Relaxed surfaces of Ni3Si2 (Cmcm)

Miller indices refer to the conventional cell with roughly a = 12.1 Å, b = 10.7 Å, c = 6.9 Å. A slab's termination, or an adsorbate's site, needn't be the most stable one. Unless it was free, the lattice is the bulk crystal's, which may come from another functional.

A (111) slab (48 Ni and 32 Si atoms), relaxed in RPBE with the first 31 atoms held:
80
Lattice="8.2328 0 0 1.0097 10.7478 0 0 0 24.7338" pbc="T T F"
Ni 5.308 3.667 10.423
Si 7.105 8.908 10.536
Ni 5.783 6.746 10.642
Ni 2.769 3.29 10.745
Si 3.87 5.437 10.824
Ni 8.967 10.606 10.827
Si 1.511 8.327 11.033
Ni 7.498 4.724 11.262
Si 4.363 10.063 11.464
Ni 1.701 5.619 11.612
Ni 3.601 7.631 11.628
Ni 7.263 2.214 11.665
Ni 5.522 0.064 11.766
Si 4.278 1.992 11.855
Ni 1.964 1.42 12.343
Si 7.54 6.846 12.298
Si 1.064 3.552 12.436
Ni 5.783 8.466 12.656
Ni 8.233 9.073 12.692
Ni 2.45 9.679 12.728
Si 6.159 3.846 12.948
Ni 5.259 5.978 13.04
Si 7.915 0.551 13.085
Si 2.945 5.406 13.529
Ni 1.701 7.333 13.618
Ni 8.193 5.184 13.719
Ni 5.522 1.779 13.772
Ni 4.632 10.515 13.756
Si 3.87 8.083 13.92
Ni 7.958 2.674 14.122
Si 6.722 9.818 14.351
Si 7.466 2.475 7.069
Ni 8.223 4.667 7.406
Ni 5.775 3.912 7.547
Ni 2.367 5.148 7.644
Si 0.715 6.833 7.744
Ni 5.27 1.481 7.861
Si 7.307 10.108 7.922
Ni 1.551 2.733 8.218
Ni 8.129 0.694 8.36
Si 2.902 0.947 8.381
Si 3.776 3.466 8.427
Ni 6.596 7.961 8.51
Ni 4.528 5.884 8.61
Ni 8.97 8.88 8.816
Si 6.714 5.378 8.981
Si 4.381 8.144 9.231
Ni 7.526 3.076 9.322
Ni 5.434 10.275 9.296
Ni 2.434 6.967 9.394
Si 1.141 4.703 9.52
Ni 2.922 9.961 9.668
Si 6.17 1.231 9.885
Ni 8.247 6.798 10.067
Si 1.034 1.664 10.211
Si 3.301 1.96 14.466
Ni 7.514 7.526 14.522
Ni 4.454 4.069 14.565
Ni 1.37 0.635 14.678
Si 1.121 9.224 14.868
Ni 1.891 3.671 15.037
Si 6.293 5.62 15.086
Ni 7.168 0.623 15.395
Ni 5.304 8.448 15.612
Si 1.108 6.136 15.677
Si 6.212 2.664 15.932
Ni 4.738 0.694 15.969
Ni 7.941 4.309 16.202
Ni 2.836 7.851 16.163
Si 3.852 10.063 16.192
Si 0.405 2.096 16.381
Ni 3.128 5.328 16.508
Ni 7.495 9.303 16.454
Ni 2.476 1.479 16.784
Si 3.87 3.164 16.78
Ni 1.671 10.2 16.825
Ni 7.165 6.763 16.896
Ni 5.588 4.631 16.987
Si 4.775 6.77 17.04
Si 0.843 8.05 17.383

A (111) slab (48 Ni and 32 Si atoms), relaxed in RPBE with the first 40 atoms held:
80
Lattice="8.2328 0 0 1.0097 10.7478 0 0 0 24.7338" pbc="T T F"
Si 7.466 2.475 5.819
Ni 8.223 4.667 6.156
Ni 5.775 3.912 6.297
Ni 2.367 5.148 6.394
Si 0.715 6.833 6.494
Ni 5.27 1.481 6.611
Si 7.307 10.108 6.672
Ni 1.551 2.733 6.968
Ni 8.129 0.694 7.11
Si 2.902 0.947 7.131
Si 3.776 3.466 7.177
Ni 6.596 7.961 7.26
Ni 4.528 5.884 7.36
Ni 8.97 8.88 7.566
Si 6.714 5.378 7.731
Si 4.381 8.144 7.981
Ni 5.434 10.275 8.046
Ni 7.526 3.076 8.072
Ni 2.434 6.967 8.144
Si 1.141 4.703 8.27
Ni 2.922 9.961 8.418
Si 6.17 1.231 8.635
Ni 8.247 6.798 8.817
Si 1.034 1.664 8.961
Ni 5.308 3.667 9.173
Si 7.105 8.908 9.286
Ni 5.783 6.746 9.392
Ni 2.769 3.29 9.495
Si 3.87 5.437 9.574
Ni 8.967 10.606 9.577
Si 1.511 8.327 9.783
Ni 7.498 4.724 10.012
Si 4.363 10.063 10.214
Ni 7.263 2.214 10.415
Ni 1.701 5.619 10.362
Ni 3.601 7.631 10.378
Ni 5.522 0.064 10.516
Si 4.278 1.992 10.605
Si 7.54 6.846 11.048
Ni 1.964 1.42 11.093
Si 1.097 3.554 11.189
Ni 5.773 8.484 11.409
Ni 8.219 9.097 11.414
Ni 2.419 9.673 11.487
Si 6.061 3.858 11.574
Ni 5.16 6.008 11.766
Si 7.849 0.572 11.862
Ni 1.663 7.375 12.391
Ni 5.541 1.796 12.51
Ni 8.404 5.246 12.513
Si 2.838 5.412 12.474
Ni 4.589 10.525 12.505
Si 3.83 8.073 12.663
Ni 7.931 2.742 12.824
Si 6.742 9.98 13.026
Si 3.306 1.962 13.207
Ni 7.474 7.576 13.244
Ni 4.477 4.057 13.28
Ni 1.338 0.69 13.423
Si 1.104 9.276 13.621
Si 6.369 5.586 13.735
Ni 1.895 3.621 13.85
Ni 7.16 0.698 14.177
Ni 5.293 8.593 14.284
Si 1.068 6.233 14.515
Ni 4.725 0.75 14.719
Si 6.198 2.724 14.682
Ni 2.829 7.935 14.927
Ni 7.944 4.352 14.957
Ni 3.165 5.426 15.049
Si 3.829 10.139 14.957
Si 0.389 2.148 15.142
Ni 7.48 9.358 15.153
Ni 2.464 1.546 15.544
Si 3.854 3.24 15.514
Ni 7.171 6.812 15.6
Ni 1.651 10.266 15.583
Ni 5.579 4.715 15.684
Si 4.809 6.865 15.663
Si 0.813 8.146 16.165

A (111) slab (48 Ni and 32 Si atoms), relaxed in RPBE with the first 42 atoms held:
80
Lattice="8.2328 0 0 1.0097 10.7478 0 0 0 24.7338" pbc="T T F"
Si 0.843 8.05 6.101
Si 4.775 6.77 6.444
Ni 5.588 4.631 6.496
Ni 7.165 6.763 6.587
Ni 2.476 1.479 6.7
Si 3.87 3.164 6.704
Ni 1.671 10.2 6.659
Ni 3.128 5.328 6.976
Ni 7.495 9.303 7.029
Si 0.405 2.096 7.103
Ni 7.941 4.309 7.282
Ni 2.836 7.851 7.321
Si 3.852 10.063 7.291
Ni 4.738 0.694 7.515
Si 6.212 2.664 7.552
Si 1.108 6.136 7.806
Ni 5.304 8.448 7.872
Ni 7.168 0.623 8.089
Ni 1.891 3.671 8.447
Si 6.293 5.62 8.398
Si 1.121 9.224 8.616
Ni 1.37 0.635 8.806
Ni 4.454 4.069 8.919
Si 3.301 1.96 9.018
Ni 7.514 7.526 8.961
Si 6.722 9.818 9.133
Ni 7.958 2.674 9.362
Si 3.87 8.083 9.564
Ni 5.522 1.779 9.712
Ni 4.632 10.515 9.728
Ni 8.193 5.184 9.765
Ni 1.701 7.333 9.866
Si 2.945 5.406 9.955
Si 7.915 0.551 10.398
Ni 5.259 5.978 10.443
Si 6.159 3.846 10.536
Ni 5.783 8.466 10.828
Ni 8.233 9.073 10.792
Ni 2.45 9.679 10.756
Si 1.064 3.552 11.048
Ni 1.964 1.42 11.14
Si 7.54 6.846 11.186
Si 4.277 2.005 11.644
Ni 5.511 0.049 11.688
Ni 7.258 2.214 11.798
Ni 3.596 7.57 11.823
Ni 1.7 5.594 11.894
Si 4.358 10.006 12.03
Ni 7.463 4.735 12.219
Si 1.532 8.351 12.458
Si 3.857 5.387 12.703
Ni 8.936 10.597 12.667
Ni 2.741 3.227 12.845
Ni 5.794 6.764 12.802
Si 7.097 8.903 12.949
Ni 5.275 3.602 13.148
Si 1.011 1.643 13.29
Ni 8.249 6.803 13.412
Si 6.146 1.227 13.572
Ni 2.902 10.003 13.831
Si 1.125 4.701 13.981
Ni 2.428 6.968 14.086
Ni 7.517 3.078 14.158
Si 4.367 8.148 14.236
Ni 5.419 10.272 14.183
Si 6.701 5.381 14.485
Ni 8.958 8.887 14.667
Ni 4.528 5.899 14.875
Ni 6.581 7.949 14.969
Ni 8.059 0.708 15.128
Si 2.93 0.999 15.078
Si 3.757 3.476 15.127
Ni 1.516 2.737 15.3
Ni 5.293 1.487 15.61
Si 7.278 10.091 15.565
Si 0.71 6.854 15.74
Ni 2.352 5.168 15.859
Ni 5.776 3.931 15.953
Ni 8.206 4.698 16.079
Si 7.474 2.503 16.426

A (111) slab with S added as an adsorbate (48 Ni, 1 S and 32 Si atoms), relaxed in RPBE with the first 42 atoms held:
81
Lattice="8.2328 0 0 1.0097 10.7478 0 0 0 24.7338" pbc="T T F"
Si 0.843 8.05 6.101
Si 4.775 6.77 6.444
Ni 5.588 4.631 6.496
Ni 7.165 6.763 6.587
Ni 2.476 1.479 6.7
Si 3.87 3.164 6.704
Ni 1.671 10.2 6.659
Ni 3.128 5.328 6.976
Ni 7.495 9.303 7.029
Si 0.405 2.096 7.103
Ni 7.941 4.309 7.282
Ni 2.836 7.851 7.321
Si 3.852 10.063 7.291
Ni 4.738 0.694 7.515
Si 6.212 2.664 7.552
Si 1.108 6.136 7.806
Ni 5.304 8.448 7.872
Ni 7.168 0.623 8.089
Ni 1.891 3.671 8.447
Si 6.293 5.62 8.398
Si 1.121 9.224 8.616
Ni 1.37 0.635 8.806
Ni 4.454 4.069 8.919
Si 3.301 1.96 9.018
Ni 7.514 7.526 8.961
Si 6.722 9.818 9.133
Ni 7.958 2.674 9.362
Si 3.87 8.083 9.564
Ni 5.522 1.779 9.712
Ni 4.632 10.515 9.728
Ni 8.193 5.184 9.765
Ni 1.701 7.333 9.866
Si 2.945 5.406 9.955
Si 7.915 0.551 10.398
Ni 5.259 5.978 10.443
Si 6.159 3.846 10.536
Ni 5.783 8.466 10.828
Ni 8.233 9.073 10.792
Ni 2.45 9.679 10.756
Si 1.064 3.552 11.048
Ni 1.964 1.42 11.14
Si 7.54 6.846 11.186
Si 4.274 2.016 11.626
Ni 5.517 0.059 11.69
Ni 7.233 2.188 11.822
Ni 1.686 5.616 11.873
Ni 3.601 7.619 11.856
Si 4.382 10.039 12.013
Ni 7.482 4.707 12.225
Si 1.487 8.313 12.442
Si 3.831 5.426 12.702
Ni 8.887 10.596 12.719
Ni 2.726 3.266 12.769
Ni 5.808 6.721 12.813
Si 7.087 8.886 12.945
Ni 5.271 3.655 13.121
Si 1.003 1.659 13.228
Ni 8.251 6.768 13.431
Si 5.919 1.342 13.607
Ni 2.939 9.778 13.74
Si 1.147 4.691 13.967
Ni 2.449 6.943 14.092
Ni 7.502 2.97 14.184
Ni 5.438 10.246 14.185
Si 4.424 8.075 14.274
Si 6.732 5.32 14.498
Ni 8.981 8.845 14.684
Ni 4.563 5.82 14.89
Si 3.748 3.528 15.01
Ni 6.625 7.959 14.976
Ni 0.261 0.556 15.151
Si 2.721 0.71 15.158
Ni 1.618 2.712 15.242
Si 7.406 10.24 15.47
Ni 4.932 1.389 15.747
Si 0.697 6.806 15.75
Ni 5.784 3.784 15.934
Ni 2.345 5.151 15.865
Ni 8.226 4.583 16.05
Si 7.743 2.301 16.401
S 5.947 2.292 17.602

A (111) slab with S added as an adsorbate (48 Ni, 1 S and 32 Si atoms), relaxed in RPBE with the first 42 atoms held:
81
Lattice="8.2328 0 0 1.0097 10.7478 0 0 0 24.7338" pbc="T T F"
Si 0.843 8.05 6.101
Si 4.775 6.77 6.444
Ni 5.588 4.631 6.496
Ni 7.165 6.763 6.587
Ni 2.476 1.479 6.7
Si 3.87 3.164 6.704
Ni 1.671 10.2 6.659
Ni 3.128 5.328 6.976
Ni 7.495 9.303 7.029
Si 0.405 2.096 7.103
Ni 7.941 4.309 7.282
Ni 2.836 7.851 7.321
Si 3.852 10.063 7.291
Ni 4.738 0.694 7.515
Si 6.212 2.664 7.552
Si 1.108 6.136 7.806
Ni 5.304 8.448 7.872
Ni 7.168 0.623 8.089
Ni 1.891 3.671 8.447
Si 6.293 5.62 8.398
Si 1.121 9.224 8.616
Ni 1.37 0.635 8.806
Ni 4.454 4.069 8.919
Si 3.301 1.96 9.018
Ni 7.514 7.526 8.961
Si 6.722 9.818 9.133
Ni 7.958 2.674 9.362
Si 3.87 8.083 9.564
Ni 5.522 1.779 9.712
Ni 4.632 10.515 9.728
Ni 8.193 5.184 9.765
Ni 1.701 7.333 9.866
Si 2.945 5.406 9.955
Si 7.915 0.551 10.398
Ni 5.259 5.978 10.443
Si 6.159 3.846 10.536
Ni 5.783 8.466 10.828
Ni 8.233 9.073 10.792
Ni 2.45 9.679 10.756
Si 1.064 3.552 11.048
Ni 1.964 1.42 11.14
Si 7.54 6.846 11.186
Si 4.253 1.99 11.626
Ni 5.505 0.036 11.69
Ni 7.258 2.21 11.789
Ni 3.599 7.555 11.81
Ni 1.709 5.594 11.907
Si 4.348 10.018 12.022
Ni 7.471 4.737 12.173
Si 1.516 8.331 12.447
Ni 8.927 10.591 12.669
Ni 5.781 6.784 12.805
Ni 2.733 3.232 12.867
Si 3.823 5.416 12.891
Si 7.085 8.89 12.993
Ni 5.264 3.593 13.091
Si 0.994 1.653 13.294
Ni 8.234 6.773 13.493
Si 6.15 1.223 13.551
Ni 2.89 10.055 13.827
Si 1.102 4.724 14.002
Ni 2.484 7.017 14.069
Ni 7.481 3.086 14.157
Si 4.385 8.233 14.184
Ni 5.417 10.348 14.174
Si 6.616 5.258 14.297
Ni 8.937 8.911 14.656
Ni 8.022 0.747 15.131
Si 2.909 1.066 15.057
Si 3.787 3.473 15.126
Ni 4.601 6.096 15.111
Ni 6.525 7.965 15.075
Ni 1.467 2.8 15.303
Ni 5.341 1.591 15.586
Si 7.257 10.114 15.579
Ni 2.374 5.157 15.833
Si 0.936 6.964 15.793
Ni 5.743 4.052 16.106
Ni 8.077 4.942 16.096
Si 7.505 2.595 16.426
S 6.217 6.17 16.759

A (111) slab with S added as an adsorbate (48 Ni, 1 S and 32 Si atoms), relaxed in RPBE with the first 42 atoms held:
81
Lattice="8.2328 0 0 1.0097 10.7478 0 0 0 24.7338" pbc="T T F"
Si 0.843 8.05 6.101
Si 4.775 6.77 6.444
Ni 5.588 4.631 6.496
Ni 7.165 6.763 6.587
Ni 2.476 1.479 6.7
Si 3.87 3.164 6.704
Ni 1.671 10.2 6.659
Ni 3.128 5.328 6.976
Ni 7.495 9.303 7.029
Si 0.405 2.096 7.103
Ni 7.941 4.309 7.282
Ni 2.836 7.851 7.321
Si 3.852 10.063 7.291
Ni 4.738 0.694 7.515
Si 6.212 2.664 7.552
Si 1.108 6.136 7.806
Ni 5.304 8.448 7.872
Ni 7.168 0.623 8.089
Ni 1.891 3.671 8.447
Si 6.293 5.62 8.398
Si 1.121 9.224 8.616
Ni 1.37 0.635 8.806
Ni 4.454 4.069 8.919
Si 3.301 1.96 9.018
Ni 7.514 7.526 8.961
Si 6.722 9.818 9.133
Ni 7.958 2.674 9.362
Si 3.87 8.083 9.564
Ni 5.522 1.779 9.712
Ni 4.632 10.515 9.728
Ni 8.193 5.184 9.765
Ni 1.701 7.333 9.866
Si 2.945 5.406 9.955
Si 7.915 0.551 10.398
Ni 5.259 5.978 10.443
Si 6.159 3.846 10.536
Ni 5.783 8.466 10.828
Ni 8.233 9.073 10.792
Ni 2.45 9.679 10.756
Si 1.064 3.552 11.048
Ni 1.964 1.42 11.14
Si 7.54 6.846 11.186
Si 4.264 1.995 11.633
Ni 5.515 0.052 11.685
Ni 7.274 2.219 11.801
Ni 3.595 7.573 11.833
Ni 1.696 5.599 11.888
Si 4.361 10.007 12.035
Ni 7.465 4.741 12.216
Si 1.538 8.353 12.457
Si 3.865 5.381 12.668
Ni 8.937 10.604 12.664
Ni 5.782 6.776 12.809
Ni 2.741 3.227 12.858
Si 7.103 8.909 12.949
Ni 5.288 3.591 13.107
Si 1.006 1.638 13.289
Ni 8.238 6.814 13.41
Si 6.142 1.249 13.567
Ni 2.918 10.032 13.845
Si 1.1 4.729 13.967
Ni 2.42 6.938 14.088
Ni 7.541 3.109 14.183
Ni 5.444 10.257 14.176
Si 4.364 8.134 14.257
Si 6.634 5.365 14.431
Ni 8.983 8.928 14.639
Ni 4.475 5.846 14.883
Ni 6.59 7.962 14.983
Ni 8.027 0.751 15.132
Si 3.005 0.996 15.079
Si 3.815 3.479 15.096
Ni 1.583 2.727 15.257
Ni 5.309 1.475 15.627
Si 7.29 10.085 15.57
Si 0.786 6.966 15.735
Ni 2.279 5.089 15.942
Ni 5.801 3.933 15.972
Ni 8.111 4.93 16.087
Si 7.515 2.558 16.459
S 1.082 3.559 17.429
